Relaxed structures from a DFT study of Cl on S's site beside Cl on S's site across the layer in free-standing monolayer 2H-MoS2

They can include metastable forms and reference structures, such as a clean host or a free molecule. Learned potentials proposed many of the starting structures, and made any amorphous part.

A slab (Cl2Mo36S70, charge -2), relaxed in HSE06:
108
Lattice="18.902 0 0 -9.451 16.3696 0 0 0 19" pbc="T T F"
Cl 0.075 1.859 7.494
S 3.222 1.807 7.671
S 6.329 1.811 7.745
S 1.598 4.611 7.675
S 4.751 4.562 7.726
S 3.157 7.303 7.745
S 9.464 1.812 7.78
S 12.611 1.809 7.797
S 15.786 1.821 7.84
S 7.892 4.547 7.766
S 11.034 4.544 7.789
S 14.173 4.547 7.801
S -3.147 7.261 7.782
S -0.014 7.261 7.76
S 6.308 7.29 7.766
S 9.459 7.281 7.784
S 12.609 7.28 7.792
S -4.722 10.006 7.788
S -1.577 9.999 7.784
S 1.571 10.009 7.774
S 4.725 10.018 7.78
S 7.877 10.013 7.789
S 11.034 10.009 7.792
S -6.311 12.743 7.781
S -3.155 12.732 7.784
S 0.001 12.732 7.786
S 3.154 12.741 7.797
S 6.296 12.745 7.796
S 9.449 12.73 7.8
S -4.742 15.455 7.758
S -1.572 15.453 7.774
S 1.586 15.459 7.797
S 4.749 15.474 7.821
S 7.898 15.493 7.845
S -1.6 4.415 7.855
S -8.001 15.506 7.852
Mo 1.618 2.745 9.11
Mo 3.139 0.037 9.281
Mo 6.293 0 9.304
Mo 4.739 2.732 9.26
Mo 7.878 2.725 9.312
Mo 11.027 2.721 9.337
Mo 0.023 5.426 9.284
Mo 3.161 5.465 9.26
Mo 6.307 5.46 9.298
Mo 9.452 5.456 9.325
Mo 12.6 5.463 9.34
Mo 15.73 5.462 9.349
Mo -4.713 8.188 9.337
Mo -1.572 8.172 9.325
Mo 1.571 8.176 9.305
Mo 4.724 8.188 9.313
Mo 7.875 8.187 9.326
Mo 11.032 8.189 9.335
Mo -6.291 10.923 9.336
Mo -3.148 10.914 9.332
Mo -0.001 10.91 9.328
Mo 3.145 10.91 9.33
Mo 6.294 10.919 9.337
Mo 9.456 10.91 9.34
Mo -1.578 13.641 9.328
Mo 1.571 13.639 9.34
Mo 11.021 13.62 9.348
Mo -4.734 13.65 9.324
Mo -0.005 16.366 9.33
Mo 12.602 -0.001 9.356
Mo 15.75 0.002 9.396
Mo -0.114 0.216 9.416
Mo 17.441 2.521 9.419
Mo 14.146 2.747 9.356
Mo 4.725 13.643 9.356
Mo 7.877 13.605 9.355
S 6.278 1.823 10.843
S 3.085 1.869 10.777
S -1.554 4.476 10.843
S 1.588 4.46 10.774
S 4.716 4.542 10.818
S 0.01 7.23 10.848
S 3.143 7.252 10.844
S -7.926 15.517 10.841
S -4.759 15.492 10.846
S 9.439 1.818 10.873
S 12.589 1.819 10.902
S 15.724 1.851 10.93
S 7.866 4.545 10.859
S 11.019 4.548 10.88
S 14.167 4.558 10.895
S -3.137 7.276 10.892
S 6.294 7.268 10.859
S 9.449 7.275 10.873
S 12.606 7.284 10.883
S -4.718 10.008 10.883
S -1.571 9.993 10.874
S 1.57 9.983 10.867
S 4.718 9.993 10.874
S 7.873 9.998 10.88
S 11.036 10.005 10.883
S -6.293 12.744 10.891
S -3.157 12.741 10.874
S -0.009 12.727 10.879
S 3.141 12.722 10.888
S 6.295 12.722 10.903
S 9.456 12.721 10.894
S 7.893 15.424 10.925
S -1.595 15.465 10.867
S 1.562 15.457 10.888
S 4.718 15.456 10.922
Cl -0.242 1.683 11.506

A slab (Cl2Mo36S70, charge -1, net moment 1 μB), relaxed in HSE06:
108
Lattice="18.902 0 0 -9.451 16.3696 0 0 0 19" pbc="T T F"
Cl 0.172 1.775 7.553
S 3.209 1.806 7.863
S 6.322 1.809 7.922
S 7.888 4.544 7.939
S 1.57 4.591 7.889
S 4.739 4.556 7.907
S 3.148 7.295 7.924
S 6.303 7.281 7.935
S 1.568 10.007 7.946
S 4.722 10.011 7.942
S 7.871 10 7.95
S -6.307 12.725 7.945
S 6.298 12.737 7.948
S 9.449 12.711 7.948
S -4.732 15.446 7.925
S -1.571 15.453 7.945
S 9.463 1.813 7.952
S 12.617 1.819 7.98
S 15.793 1.84 8.038
S -1.595 4.473 8.039
S 11.036 4.542 7.967
S 14.182 4.541 7.999
S -3.153 7.257 7.979
S -0.018 7.268 7.953
S 9.456 7.272 7.953
S 12.606 7.266 7.971
S -4.725 9.996 7.961
S -1.58 9.996 7.96
S 11.031 9.994 7.958
S -3.153 12.725 7.953
S 0 12.73 7.952
S 3.153 12.739 7.956
S -7.944 15.462 7.969
S 1.586 15.462 7.962
S 4.748 15.475 7.979
S 7.919 15.497 8.005
Mo 1.594 2.705 9.322
Mo 4.736 2.729 9.445
Mo 3.157 5.462 9.446
Mo 3.14 0.005 9.452
Mo 15.757 0.005 9.547
Mo -0.003 0.208 9.5
Mo 7.875 2.723 9.486
Mo 11.022 2.723 9.514
Mo -0.002 5.449 9.5
Mo 6.301 5.455 9.472
Mo 9.449 5.452 9.5
Mo 12.596 5.455 9.527
Mo -4.726 8.185 9.518
Mo -1.576 8.183 9.513
Mo 1.572 8.183 9.487
Mo 4.721 8.185 9.482
Mo 7.872 8.18 9.492
Mo 11.026 8.18 9.507
Mo -6.298 10.914 9.504
Mo -3.152 10.912 9.505
Mo -0.002 10.912 9.5
Mo 3.147 10.912 9.494
Mo 6.293 10.914 9.495
Mo 9.449 10.9 9.5
Mo -4.734 13.643 9.49
Mo -1.578 13.639 9.496
Mo 1.573 13.639 9.503
Mo 4.73 13.643 9.509
Mo 7.887 13.6 9.5
Mo 11.011 13.599 9.499
Mo -3.158 16.366 9.478
Mo -0.002 16.366 9.5
Mo 3.153 16.366 9.522
Mo 14.161 2.729 9.555
Mo 15.74 5.462 9.554
Mo 17.304 2.706 9.679
S 3.105 1.84 10.962
S 6.281 1.819 11.019
S 9.435 1.813 11.047
S 1.59 4.473 10.961
S 4.716 4.541 11
S 7.861 4.542 11.033
S 0.013 7.268 11.047
S 3.148 7.257 11.021
S 6.291 7.267 11.029
S 9.441 7.272 11.046
S 1.576 9.997 11.04
S 4.72 9.996 11.038
S 7.866 9.994 11.042
S -3.158 12.739 11.043
S -0.005 12.73 11.047
S 3.148 12.725 11.047
S -7.923 15.497 10.994
S -4.752 15.475 11.021
S -1.591 15.462 11.037
S 7.938 15.461 11.031
S 12.575 1.809 11.078
S 15.688 1.805 11.137
S 11.01 4.544 11.061
S -1.574 4.592 11.111
S 14.158 4.556 11.093
S -3.152 7.295 11.076
S 12.594 7.281 11.065
S -4.727 10.011 11.057
S -1.573 10.007 11.054
S 11.026 10 11.05
S -6.303 12.738 11.052
S 6.302 12.725 11.055
S 9.448 12.711 11.052
S 4.727 15.445 11.074
S 1.566 15.453 11.055
Cl -0.178 1.775 11.447

A slab (Cl2Mo36S70, charge +2), relaxed in rev-vdW-DF2:
108
Lattice="19.0201 0 0 -9.5101 16.4719 0 0 0 19" pbc="T T F"
Cl -0.004 1.831 7.899
S 3.185 1.848 7.927
S 6.35 1.834 7.926
S 9.512 1.832 7.93
S 12.672 1.834 7.933
S 15.833 1.848 7.934
S -1.61 4.58 7.931
S 1.607 4.579 7.928
S 4.771 4.584 7.924
S 7.931 4.579 7.926
S 11.091 4.578 7.929
S 14.249 4.584 7.93
S -3.179 7.326 7.929
S 0 7.307 7.933
S 3.179 7.327 7.926
S 6.347 7.324 7.926
S 9.511 7.321 7.928
S 12.674 7.323 7.929
S -4.758 10.065 7.929
S -1.586 10.062 7.93
S 1.587 10.063 7.931
S 4.758 10.066 7.93
S 7.926 10.061 7.929
S 11.094 10.06 7.929
S -6.341 12.803 7.929
S -3.174 12.813 7.93
S 0.002 12.812 7.932
S 3.176 12.814 7.934
S 6.34 12.803 7.933
S 9.509 12.795 7.93
S -7.934 15.536 7.931
S 7.934 15.536 7.935
S -4.766 15.563 7.931
S -1.586 15.559 7.93
S 1.59 15.56 7.934
S 4.769 15.565 7.94
Mo 3.149 0.013 9.496
Mo 6.336 0.006 9.496
Mo 9.511 0.003 9.5
Mo 12.686 0.007 9.504
Mo 15.874 0.014 9.505
Mo 1.622 2.767 9.497
Mo 4.767 2.753 9.495
Mo 7.929 2.75 9.497
Mo 11.092 2.751 9.502
Mo 14.252 2.753 9.504
Mo 17.395 2.769 9.501
Mo 0 5.464 9.498
Mo 3.183 5.497 9.495
Mo 6.349 5.495 9.496
Mo 9.51 5.493 9.499
Mo 12.671 5.495 9.501
Mo 15.836 5.498 9.501
Mo -1.588 8.228 9.498
Mo 1.589 8.228 9.497
Mo 4.762 8.236 9.498
Mo 7.928 8.234 9.499
Mo 11.093 8.235 9.5
Mo 14.258 8.236 9.5
Mo -3.174 10.98 9.498
Mo 0 10.978 9.499
Mo 3.174 10.979 9.5
Mo 6.344 10.976 9.502
Mo 9.511 10.972 9.501
Mo 12.677 10.976 9.499
Mo -4.763 13.728 9.497
Mo -1.588 13.728 9.498
Mo 1.589 13.728 9.502
Mo 4.764 13.728 9.504
Mo 7.926 13.713 9.503
Mo 11.094 13.714 9.5
Mo 9.511 16.43 9.502
Cl -0.001 1.833 11.101
S 3.185 1.848 11.065
S 6.348 1.834 11.066
S 9.509 1.832 11.07
S 12.671 1.835 11.074
S 15.835 1.85 11.073
S -1.608 4.582 11.07
S 1.61 4.579 11.065
S 4.77 4.583 11.067
S 7.929 4.578 11.069
S 11.089 4.579 11.072
S 14.249 4.585 11.074
S -3.178 7.327 11.07
S 0.001 7.307 11.063
S 3.179 7.325 11.067
S 6.346 7.322 11.069
S 9.51 7.32 11.071
S 12.674 7.324 11.072
S -4.757 10.066 11.069
S -1.586 10.062 11.066
S 1.586 10.061 11.067
S 4.758 10.063 11.07
S 7.927 10.059 11.072
S 11.095 10.06 11.072
S -6.339 12.803 11.069
S -3.174 12.813 11.066
S -0.001 12.811 11.067
S 3.174 12.812 11.07
S 6.34 12.801 11.074
S 9.511 12.794 11.073
S -7.93 15.537 11.069
S 7.937 15.535 11.072
S -4.766 15.564 11.062
S -1.589 15.559 11.066
S 1.587 15.559 11.07
S 4.768 15.564 11.07

A slab (Cl2Mo36S70, charge +1, net moment 1 μB), relaxed in rev-vdW-DF2:
108
Lattice="19.0201 0 0 -9.5101 16.4719 0 0 0 19" pbc="T T F"
Cl 0 1.83 7.867
S 3.196 1.84 7.917
S 6.35 1.832 7.931
S 9.51 1.831 7.931
S 12.67 1.832 7.931
S 15.823 1.839 7.916
S -1.607 4.575 7.942
S 1.608 4.576 7.941
S 4.769 4.581 7.931
S 7.93 4.578 7.93
S 11.09 4.578 7.93
S 14.252 4.58 7.931
S -3.176 7.324 7.931
S 0 7.31 7.934
S 3.176 7.324 7.931
S 6.345 7.323 7.931
S 9.51 7.322 7.931
S 12.676 7.322 7.931
S -4.756 10.066 7.932
S -1.586 10.063 7.933
S 1.586 10.063 7.933
S 4.757 10.066 7.932
S 7.926 10.064 7.931
S 11.095 10.064 7.931
S -6.338 12.807 7.931
S -3.172 12.812 7.932
S 0 12.811 7.933
S 3.171 12.812 7.932
S 6.338 12.807 7.931
S 9.51 12.804 7.931
S -7.928 15.543 7.931
S 7.928 15.543 7.931
S -4.762 15.562 7.936
S -1.586 15.557 7.932
S 1.586 15.557 7.932
S 4.761 15.562 7.935
Mo 3.157 0.014 9.5
Mo 6.34 0.004 9.5
Mo 9.51 0.001 9.5
Mo 12.68 0.004 9.5
Mo 15.862 0.013 9.501
Mo 1.661 2.744 9.5
Mo 4.767 2.745 9.5
Mo 7.93 2.749 9.5
Mo 11.09 2.749 9.5
Mo 14.253 2.745 9.501
Mo 17.358 2.741 9.501
Mo 0.001 5.477 9.5
Mo 3.185 5.495 9.5
Mo 6.349 5.493 9.5
Mo 9.51 5.493 9.5
Mo 12.671 5.493 9.5
Mo 15.836 5.495 9.501
Mo -1.586 8.231 9.5
Mo 1.586 8.231 9.5
Mo 4.76 8.237 9.5
Mo 7.927 8.237 9.5
Mo 11.093 8.237 9.5
Mo 14.26 8.237 9.5
Mo -3.172 10.981 9.5
Mo 0 10.978 9.5
Mo 3.172 10.981 9.5
Mo 6.343 10.979 9.5
Mo 9.51 10.977 9.5
Mo 12.678 10.979 9.5
Mo -4.758 13.728 9.5
Mo -1.587 13.727 9.5
Mo 1.586 13.727 9.5
Mo 4.757 13.728 9.5
Mo 7.924 13.721 9.5
Mo 11.096 13.721 9.5
Mo 9.51 16.436 9.5
Cl 0 1.83 11.133
S 3.196 1.84 11.084
S 6.35 1.832 11.07
S 9.51 1.831 11.07
S 12.669 1.832 11.07
S 15.823 1.839 11.085
S -1.607 4.575 11.06
S 1.608 4.576 11.06
S 4.769 4.581 11.07
S 7.93 4.578 11.071
S 11.09 4.578 11.071
S 14.252 4.58 11.07
S -3.176 7.324 11.07
S 0 7.31 11.066
S 3.176 7.324 11.069
S 6.345 7.323 11.069
S 9.51 7.322 11.07
S 12.676 7.322 11.069
S -4.757 10.066 11.069
S -1.586 10.063 11.068
S 1.586 10.063 11.068
S 4.757 10.066 11.069
S 7.926 10.064 11.07
S 11.095 10.064 11.07
S -6.338 12.807 11.069
S -3.172 12.812 11.068
S 0 12.811 11.067
S 3.171 12.812 11.068
S 6.338 12.807 11.069
S 9.51 12.804 11.07
S -7.928 15.543 11.07
S 7.928 15.542 11.07
S -4.762 15.562 11.065
S -1.586 15.558 11.068
S 1.586 15.557 11.068
S 4.761 15.562 11.066

A slab (Cl2Mo36S70, net moment 2 μB), relaxed in rev-vdW-DF2:
108
Lattice="19.0201 0 0 -9.5101 16.4719 0 0 0 19" pbc="T T F"
Cl -0.002 1.831 7.843
S 3.19 1.838 7.927
S 6.346 1.83 7.932
S 9.51 1.83 7.932
S 12.673 1.83 7.932
S 15.83 1.839 7.928
S -1.603 4.589 7.927
S 1.601 4.586 7.929
S 4.762 4.58 7.933
S 7.927 4.577 7.932
S 11.092 4.577 7.932
S 14.257 4.58 7.933
S -3.173 7.327 7.932
S 0 7.317 7.935
S 3.172 7.326 7.932
S 6.342 7.322 7.932
S 9.51 7.321 7.931
S 12.677 7.322 7.932
S -4.755 10.067 7.932
S -1.585 10.067 7.931
S 1.585 10.067 7.932
S 4.754 10.066 7.932
S 7.925 10.064 7.932
S 11.095 10.064 7.931
S -6.337 12.806 7.932
S -3.169 12.811 7.931
S 0 12.812 7.932
S 3.169 12.811 7.932
S 6.337 12.807 7.932
S 9.51 12.804 7.933
S -7.921 15.535 7.926
S 7.924 15.537 7.93
S -4.758 15.559 7.935
S -1.584 15.556 7.931
S 1.584 15.556 7.932
S 4.758 15.559 7.936
Mo 3.163 0.004 9.5
Mo 9.51 -0.001 9.5
Mo 15.856 0.005 9.5
Mo 4.762 2.746 9.5
Mo 7.928 2.748 9.5
Mo 11.091 2.748 9.5
Mo 14.257 2.747 9.5
Mo 1.648 2.777 9.5
Mo 17.371 2.783 9.5
Mo -3.175 5.497 9.5
Mo -0.002 5.482 9.5
Mo 3.174 5.496 9.5
Mo 6.344 5.493 9.5
Mo 9.51 5.492 9.5
Mo 12.675 5.494 9.5
Mo -1.584 8.239 9.5
Mo 1.583 8.239 9.5
Mo 4.759 8.238 9.5
Mo 7.925 8.236 9.5
Mo 11.094 8.236 9.5
Mo 14.261 8.238 9.5
Mo -3.169 10.982 9.5
Mo 0 10.981 9.5
Mo 3.169 10.982 9.5
Mo 6.34 10.977 9.5
Mo 9.51 10.976 9.5
Mo 12.68 10.977 9.5
Mo -7.922 13.72 9.5
Mo -4.751 13.726 9.5
Mo -1.585 13.727 9.5
Mo 1.585 13.727 9.5
Mo 4.752 13.727 9.5
Mo 7.922 13.72 9.5
Mo 9.515 16.401 9.5
Mo -3.168 16.469 9.5
Mo 3.168 16.469 9.5
S 3.19 1.838 11.073
S 6.346 1.83 11.068
S 9.51 1.83 11.068
S 12.673 1.83 11.068
S 15.83 1.839 11.073
S -1.603 4.589 11.073
S 1.601 4.587 11.071
S 4.762 4.58 11.067
S 7.927 4.577 11.068
S 11.092 4.577 11.068
S 14.257 4.58 11.067
S -3.173 7.327 11.068
S 0 7.317 11.064
S 3.172 7.326 11.068
S 6.342 7.322 11.068
S 9.51 7.321 11.068
S 12.677 7.323 11.068
S -4.755 10.067 11.068
S -1.585 10.067 11.068
S 1.585 10.067 11.068
S 4.754 10.066 11.068
S 7.925 10.064 11.068
S 11.095 10.064 11.068
S -6.336 12.806 11.068
S -3.169 12.811 11.068
S 0 12.812 11.068
S 3.169 12.811 11.068
S 6.337 12.807 11.068
S 9.51 12.803 11.067
S -7.921 15.535 11.074
S 7.924 15.537 11.071
S -4.758 15.559 11.064
S -1.584 15.556 11.068
S 1.584 15.556 11.068
S 4.758 15.559 11.065
Cl -0.002 1.831 11.157

A slab (Cl2Mo36S70, charge -1, net moment 1 μB), relaxed in r2SCAN+rVV10:
108
Lattice="19.0338 0 0 -9.5169 16.4837 0 0 0 19" pbc="T T F"
Cl -0.001 1.85 7.581
S 6.341 1.833 7.942
S 9.517 1.831 7.945
S 12.693 1.834 7.942
S 3.16 1.851 7.94
S 15.874 1.853 7.939
S 4.77 4.586 7.942
S 7.933 4.579 7.944
S 11.1 4.579 7.944
S 14.263 4.586 7.941
S -3.171 7.325 7.939
S 0 7.294 7.946
S 3.171 7.324 7.94
S 6.344 7.331 7.945
S 9.517 7.329 7.946
S 12.69 7.331 7.945
S -4.756 10.077 7.944
S -1.584 10.065 7.947
S 1.584 10.065 7.947
S 4.756 10.076 7.944
S 7.927 10.075 7.945
S 11.107 10.075 7.945
S -6.346 12.828 7.938
S -3.176 12.824 7.947
S 0 12.82 7.946
S 3.176 12.824 7.947
S 6.346 12.827 7.938
S 9.517 12.81 7.941
S -4.781 15.579 7.945
S -1.592 15.57 7.947
S 1.592 15.57 7.947
S 4.781 15.58 7.945
S -1.604 4.525 7.974
S 1.606 4.525 7.976
S -7.985 15.593 7.969
S 7.987 15.592 7.97
Mo 3.154 0.02 9.501
Mo 6.334 0.003 9.5
Mo 9.517 0.001 9.5
Mo 12.701 0.004 9.5
Mo 15.88 0.021 9.499
Mo 0.001 0.2 9.5
Mo -1.526 2.643 9.5
Mo 1.526 2.641 9.5
Mo 7.929 2.746 9.5
Mo 11.104 2.746 9.5
Mo 4.77 2.766 9.5
Mo 14.263 2.766 9.5
Mo 0 5.461 9.5
Mo 3.2 5.502 9.501
Mo 6.351 5.499 9.5
Mo 9.517 5.495 9.5
Mo 12.683 5.499 9.5
Mo 15.834 5.502 9.499
Mo -4.753 8.245 9.5
Mo -1.582 8.228 9.5
Mo 1.583 8.228 9.501
Mo 4.753 8.245 9.501
Mo 7.929 8.245 9.5
Mo 11.105 8.245 9.5
Mo -6.339 10.997 9.5
Mo -3.171 10.988 9.5
Mo 0 10.985 9.5
Mo 3.171 10.988 9.5
Mo 6.339 10.997 9.5
Mo 9.517 10.986 9.5
Mo -4.767 13.744 9.5
Mo -1.587 13.738 9.5
Mo 1.588 13.738 9.5
Mo 4.767 13.745 9.5
Mo 7.94 13.707 9.5
Mo 11.094 13.708 9.5
S -1.605 4.525 11.024
S 1.604 4.524 11.025
S -7.987 15.592 11.031
S 7.986 15.593 11.031
S 6.341 1.833 11.058
S 9.517 1.831 11.055
S 12.693 1.833 11.058
S 3.16 1.852 11.061
S 15.874 1.852 11.059
S 4.77 4.586 11.059
S 7.933 4.579 11.056
S 11.1 4.579 11.056
S 14.264 4.587 11.059
S -3.171 7.324 11.061
S 0 7.294 11.054
S 3.171 7.324 11.062
S 6.344 7.331 11.055
S 9.517 7.329 11.054
S 12.69 7.331 11.055
S -4.756 10.076 11.056
S -1.584 10.065 11.054
S 1.584 10.065 11.054
S 4.756 10.077 11.056
S 7.927 10.076 11.055
S 11.107 10.075 11.055
S -6.346 12.828 11.062
S -3.176 12.824 11.053
S 0 12.82 11.054
S 3.176 12.825 11.053
S 6.346 12.828 11.062
S 9.517 12.81 11.058
S -4.78 15.58 11.056
S -1.592 15.57 11.053
S 1.592 15.57 11.053
S 4.782 15.58 11.055
Cl 0.001 1.85 11.419

A slab (Cl2Mo36S70, charge -1, net moment 1 μB), relaxed in rev-vdW-DF2:
108
Lattice="19.0201 0 0 -9.5101 16.4719 0 0 0 19" pbc="T T F"
Cl 0 1.847 7.581
S 6.337 1.831 7.93
S 9.51 1.829 7.934
S 12.684 1.831 7.93
S 3.159 1.851 7.929
S 15.862 1.851 7.928
S 4.769 4.583 7.929
S 7.928 4.575 7.933
S 11.092 4.575 7.932
S 14.251 4.583 7.929
S -3.168 7.317 7.926
S 0 7.283 7.935
S 3.168 7.317 7.926
S 6.34 7.326 7.934
S 9.51 7.323 7.935
S 12.68 7.326 7.934
S -4.753 10.068 7.933
S -1.583 10.055 7.935
S 1.583 10.055 7.935
S 4.752 10.068 7.933
S 7.921 10.068 7.934
S 11.099 10.068 7.934
S -6.34 12.818 7.926
S -3.173 12.813 7.936
S 0 12.808 7.935
S 3.173 12.813 7.936
S 6.34 12.818 7.926
S 9.51 12.803 7.932
S -4.777 15.568 7.934
S -1.591 15.558 7.936
S 1.591 15.558 7.936
S 4.777 15.568 7.934
S -1.607 4.515 7.964
S 1.607 4.515 7.965
S -7.976 15.579 7.956
S 7.977 15.578 7.956
Mo 3.153 0.022 9.501
Mo 6.329 0.003 9.501
Mo 9.51 0 9.501
Mo 12.691 0.003 9.501
Mo 15.868 0.023 9.5
Mo -0.001 0.19 9.501
Mo -1.518 2.631 9.498
Mo 1.519 2.632 9.5
Mo 7.923 2.743 9.501
Mo 11.097 2.743 9.501
Mo 4.769 2.764 9.5
Mo 14.251 2.764 9.5
Mo 0 5.449 9.5
Mo 3.2 5.497 9.5
Mo 6.347 5.495 9.501
Mo 9.51 5.49 9.501
Mo 12.673 5.495 9.501
Mo 15.82 5.497 9.5
Mo -4.749 8.237 9.501
Mo -1.582 8.218 9.5
Mo 1.582 8.219 9.5
Mo 4.749 8.237 9.501
Mo 7.923 8.239 9.501
Mo 11.097 8.239 9.501
Mo -6.334 10.989 9.501
Mo -3.168 10.978 9.501
Mo 0 10.975 9.501
Mo 3.168 10.978 9.501
Mo 6.335 10.989 9.501
Mo 9.51 10.979 9.501
Mo -4.762 13.732 9.501
Mo -1.586 13.726 9.501
Mo 1.586 13.726 9.501
Mo 4.762 13.733 9.501
Mo 7.93 13.701 9.501
Mo 11.09 13.701 9.501
S -1.606 4.514 11.035
S 1.606 4.515 11.035
S -7.977 15.578 11.045
S 7.976 15.578 11.045
S 6.337 1.831 11.071
S 9.51 1.829 11.067
S 12.684 1.831 11.071
S 3.158 1.851 11.072
S 15.863 1.852 11.071
S 4.769 4.583 11.072
S 7.928 4.575 11.069
S 11.092 4.575 11.069
S 14.252 4.583 11.072
S -3.168 7.317 11.075
S 0 7.282 11.065
S 3.168 7.317 11.075
S 6.34 7.326 11.068
S 9.51 7.323 11.067
S 12.681 7.326 11.068
S -4.752 10.068 11.068
S -1.583 10.055 11.066
S 1.582 10.055 11.066
S 4.752 10.068 11.068
S 7.921 10.068 11.067
S 11.099 10.068 11.067
S -6.34 12.818 11.076
S -3.173 12.813 11.066
S 0 12.808 11.067
S 3.173 12.813 11.066
S 6.341 12.818 11.075
S 9.51 12.803 11.07
S -4.777 15.568 11.068
S -1.591 15.558 11.066
S 1.591 15.558 11.066
S 4.777 15.568 11.067
Cl 0.002 1.844 11.419

A slab (Cl2Mo36S70, charge -2), relaxed in rev-vdW-DF2:
108
Lattice="19.0201 0 0 -9.5101 16.4719 0 0 0 19" pbc="T T F"
Cl 0.067 1.869 7.484
S 3.223 1.833 7.677
S 6.363 1.825 7.742
S 1.614 4.62 7.678
S 4.781 4.59 7.724
S 3.177 7.343 7.742
S 9.521 1.825 7.776
S 12.689 1.819 7.787
S 15.884 1.832 7.83
S -1.61 4.451 7.842
S 7.94 4.576 7.763
S 11.104 4.572 7.783
S 14.266 4.573 7.793
S -3.163 7.309 7.77
S -0.012 7.302 7.754
S 6.348 7.334 7.763
S 9.518 7.325 7.78
S 12.689 7.324 7.785
S -4.751 10.069 7.779
S -1.586 10.062 7.775
S 1.581 10.069 7.768
S 4.756 10.078 7.776
S 7.926 10.076 7.784
S 11.102 10.072 7.785
S -6.347 12.823 7.77
S -3.174 12.812 7.775
S 0.001 12.812 7.778
S 3.173 12.82 7.79
S 6.335 12.825 7.788
S 9.508 12.814 7.794
S -8.046 15.598 7.842
S -4.777 15.556 7.754
S -1.584 15.552 7.768
S 1.594 15.555 7.79
S 4.778 15.57 7.812
S 7.944 15.585 7.831
Mo 1.604 2.756 9.149
Mo 3.153 0.043 9.298
Mo 6.329 0.001 9.32
Mo 7.924 2.742 9.329
Mo 4.766 2.752 9.281
Mo 0.028 5.453 9.298
Mo 3.182 5.496 9.281
Mo 6.346 5.494 9.317
Mo 9.512 5.49 9.341
Mo -4.739 8.239 9.347
Mo -1.582 8.225 9.337
Mo 1.581 8.225 9.32
Mo 4.752 8.236 9.33
Mo 7.925 8.238 9.341
Mo 11.102 8.24 9.348
Mo -6.329 10.994 9.348
Mo -3.167 10.983 9.344
Mo -0.001 10.978 9.34
Mo 3.164 10.978 9.344
Mo -4.763 13.734 9.337
Mo -1.588 13.727 9.34
Mo -0.006 16.469 9.344
Mo 12.681 -0.002 9.368
Mo 15.852 0.001 9.405
Mo -0.113 0.203 9.424
Mo -1.468 2.546 9.424
Mo 11.098 2.737 9.351
Mo 14.236 2.757 9.367
Mo 12.682 5.495 9.353
Mo 15.833 5.502 9.359
Mo 6.334 10.988 9.352
Mo 9.514 10.981 9.353
Mo 1.58 13.724 9.352
Mo 4.754 13.728 9.368
Mo 7.92 13.696 9.368
Mo 11.097 13.706 9.36
S 3.102 1.88 10.822
S 1.594 4.491 10.822
S 6.315 1.834 10.883
S 9.498 1.829 10.908
S 12.669 1.828 10.937
S -1.569 4.507 10.876
S 4.748 4.571 10.86
S 7.917 4.573 10.896
S 11.092 4.576 10.914
S 14.262 4.584 10.926
S -3.155 7.323 10.925
S 0.009 7.273 10.881
S 3.161 7.297 10.883
S 6.334 7.314 10.896
S 9.51 7.321 10.908
S 12.688 7.328 10.915
S 1.579 10.045 10.901
S -4.747 10.071 10.914
S -1.581 10.057 10.908
S 4.748 10.056 10.908
S 7.924 10.063 10.915
S 11.106 10.069 10.915
S -6.33 12.824 10.925
S -3.176 12.82 10.907
S -0.009 12.806 10.911
S 3.16 12.802 10.921
S 6.333 12.804 10.938
S 9.516 12.805 10.927
S -7.976 15.605 10.877
S -4.791 15.588 10.881
S -1.606 15.562 10.901
S 1.572 15.553 10.921
S 15.83 1.859 10.959
S 7.94 15.526 10.959
S 4.749 15.553 10.953
Cl -0.221 1.704 11.516
